Relaxed point defects in Al2CS (I-42d)

Each is one defect in a periodic cell, named by the atoms that it adds and removes. Nearby atoms may have rearranged, and its site needn't be the most stable one. Unless it was free, the lattice is the bulk crystal's, which may come from another functional.

Pd in place of one Al atom (Al31C16PdS16, charge -2, atomic moments summing to 0.7 μB), loosely relaxed in r2SCAN:
64
Lattice="-10.0302 0 0 0 -10.0302 0 -5.0151 -5.0151 9.6797" pbc="T T T"
S -2.504 -2.521 0.001
Al -0.816 -6.357 1.147
Al -5.895 -6.286 1.147
Al -4.121 -8.787 1.193
Al -9.152 -3.77 1.195
Al -4.103 -3.77 1.199
Al -5.883 -1.263 1.231
Pd -9.19 -8.68 1.255
Al -0.805 -1.161 1.255
S -7.437 -10.123 2.43
S -2.512 -10.032 2.437
C -5.01 -7.526 2.392
S -7.512 -5.031 2.404
S -2.52 -5.006 2.391
C -10.011 -2.51 2.419
C -4.992 -2.537 2.414
C -10.204 -7.387 2.588
Al -3.754 -11.669 3.619
Al -8.728 -11.646 3.6
Al -6.292 -8.446 3.564
Al -8.79 -6.665 3.629
Al -3.757 -6.633 3.602
Al -11.279 -3.406 3.603
Al -6.259 -3.407 3.61
Al -11.33 -8.402 3.692
S -10.02 -10.046 4.839
S -5.002 -10.043 4.829
C -7.506 -7.547 4.818
S -10.036 -4.998 4.844
S -5.011 -5.024 4.837
C -12.525 -2.517 4.832
C -7.506 -2.529 4.831
C -2.566 -7.516 4.877
Al -11.637 -11.289 6.041
Al -6.62 -11.296 6.027
Al -8.396 -8.791 6.028
Al -11.652 -6.27 6.037
Al -6.635 -6.291 6.028
Al -8.416 -3.77 6.023
Al -3.38 -3.764 6.048
Al -3.423 -8.784 6.059
S -9.997 -12.54 7.232
S -5.008 -12.541 7.239
C -12.529 -10.029 7.236
C -7.506 -10.04 7.242
S -10.022 -7.533 7.235
S -5.03 -7.549 7.247
C -12.512 -5.015 7.25
C -7.546 -5.039 7.214
Al -6.286 -14.18 8.419
Al -8.765 -10.922 8.449
Al -13.778 -5.899 8.444
Al -11.277 -14.149 8.478
Al -13.748 -10.945 8.467
Al -11.277 -9.151 8.45
Al -6.264 -9.15 8.472
Al -8.756 -5.923 8.465
C -5.084 -5.101 9.547
S -7.526 -12.553 9.644
S -12.433 -12.493 9.571
C -15.024 -10.043 9.652
C -10.008 -10.02 9.651
S -12.522 -7.535 9.662
C -10.012 -5.036 9.669

Pd in place of one Al atom (Al31C16PdS16, atomic moments summing to 0.4 μB), loosely relaxed in r2SCAN:
64
Lattice="-10.0302 0 0 0 -10.0302 0 -5.0151 -5.0151 9.6797" pbc="T T T"
Pd -9.545 -9.577 0.432
Al -5.905 -6.329 1.133
Al -0.905 -6.251 1.095
Al -4.141 -8.804 1.174
Al -9.121 -3.809 1.182
Al -4.125 -3.791 1.189
Al -5.894 -1.271 1.199
Al -0.885 -1.295 1.289
C -10.067 -8.212 1.783
S -7.539 -10.092 2.316
S -2.529 -10.056 2.426
C -5.015 -7.551 2.376
S -7.499 -5.042 2.4
S -2.5 -5.049 2.388
C -9.996 -2.578 2.415
C -4.996 -2.539 2.393
C -10.11 -7.25 2.686
Al -6.309 -8.451 3.531
Al -8.711 -11.675 3.564
Al -3.765 -11.686 3.614
Al -3.773 -6.679 3.596
Al -11.268 -3.429 3.61
Al -6.241 -3.414 3.605
Al -11.318 -8.516 3.732
Al -8.7 -6.48 3.789
S -9.983 -10.059 4.807
S -5.018 -10.041 4.796
C -2.536 -7.553 4.835
C -7.473 -7.539 4.831
S -4.987 -5.043 4.808
C -12.518 -2.53 4.806
C -7.488 -2.527 4.817
S -10.001 -4.972 4.895
Al -11.629 -11.319 6.021
Al -6.612 -11.289 6.009
Al -8.381 -8.784 6.032
Al -3.407 -8.818 6.035
Al -11.616 -6.314 6.008
Al -6.575 -6.289 6.043
Al -3.358 -3.795 6.009
Al -8.358 -3.743 6.066
S -9.998 -12.544 7.236
S -4.981 -12.545 7.196
C -12.516 -10.063 7.216
C -7.498 -10.045 7.234
S -9.998 -7.547 7.232
C -12.468 -5.041 7.184
S -4.989 -7.548 7.252
C -7.468 -5.033 7.253
Al -6.215 -14.12 8.425
Al -13.728 -10.984 8.448
Al -8.771 -10.923 8.431
Al -11.266 -9.183 8.431
Al -6.239 -9.168 8.44
Al -13.666 -5.989 8.38
Al -11.279 -14.163 8.459
Al -8.745 -5.914 8.45
S -12.53 -12.59 9.633
S -7.538 -12.543 9.644
C -15 -10.06 9.624
C -10.013 -10.051 9.646
S -12.492 -7.6 9.645
C -10.012 -5.05 9.645
S -7.477 -7.53 9.664

Pd in place of one Al atom (Al31C16PdS16, charge +2, atomic moments summing to 0.6 μB), loosely relaxed in r2SCAN:
64
Lattice="-10.0302 0 0 0 -10.0302 0 -5.0151 -5.0151 9.6797" pbc="T T T"
Pd -9.377 -9.558 0.398
Al -1.021 -6.173 1.067
Al -4.154 -8.797 1.177
Al -5.902 -6.322 1.151
Al -9.134 -3.8 1.182
Al -4.126 -3.786 1.182
Al -5.879 -1.268 1.204
Al -0.892 -1.298 1.295
C -9.958 -8.27 1.705
S -7.539 -10.103 2.319
S -2.51 -10.045 2.4
C -5.017 -7.549 2.383
S -7.52 -5.044 2.386
S -2.498 -5.044 2.417
C -9.991 -2.562 2.416
C -4.997 -2.545 2.393
C -10.11 -7.357 2.594
Al -6.307 -8.454 3.535
Al -8.71 -11.677 3.58
Al -3.77 -11.694 3.617
Al -3.789 -6.671 3.607
Al -11.268 -3.407 3.618
Al -6.247 -3.413 3.61
Al -11.395 -8.573 3.761
Al -8.678 -6.485 3.757
S -9.996 -10.053 4.81
S -5.016 -10.042 4.785
C -7.495 -7.548 4.821
C -2.539 -7.538 4.846
S -4.998 -5.044 4.814
C -7.493 -2.531 4.822
C -2.491 -2.527 4.808
S -10.02 -5.003 4.874
Al -11.635 -11.326 6.033
Al -6.619 -11.284 6.004
Al -8.391 -8.786 6.036
Al -3.407 -8.845 6.022
Al -11.602 -6.324 6.019
Al -6.598 -6.28 6.026
Al -3.389 -3.776 5.998
Al -8.36 -3.744 6.068
S -10.003 -12.555 7.237
S -4.98 -12.535 7.205
C -12.52 -10.063 7.222
C -7.503 -10.045 7.23
S -5.012 -7.569 7.221
S -10.002 -7.541 7.243
C -12.482 -5.014 7.203
C -7.467 -5.037 7.262
Al -13.597 -6.163 8.269
Al -6.223 -14.083 8.398
Al -13.743 -10.968 8.45
Al -8.775 -10.927 8.414
Al -11.254 -9.199 8.42
Al -6.26 -9.168 8.44
Al -11.27 -14.146 8.481
Al -8.746 -5.912 8.461
S -12.544 -12.579 9.635
S -7.522 -12.56 9.649
C -15.019 -10.051 9.634
C -10.009 -10.061 9.648
S -12.492 -7.61 9.657
S -7.467 -7.517 9.664
C -10.013 -5.045 9.652
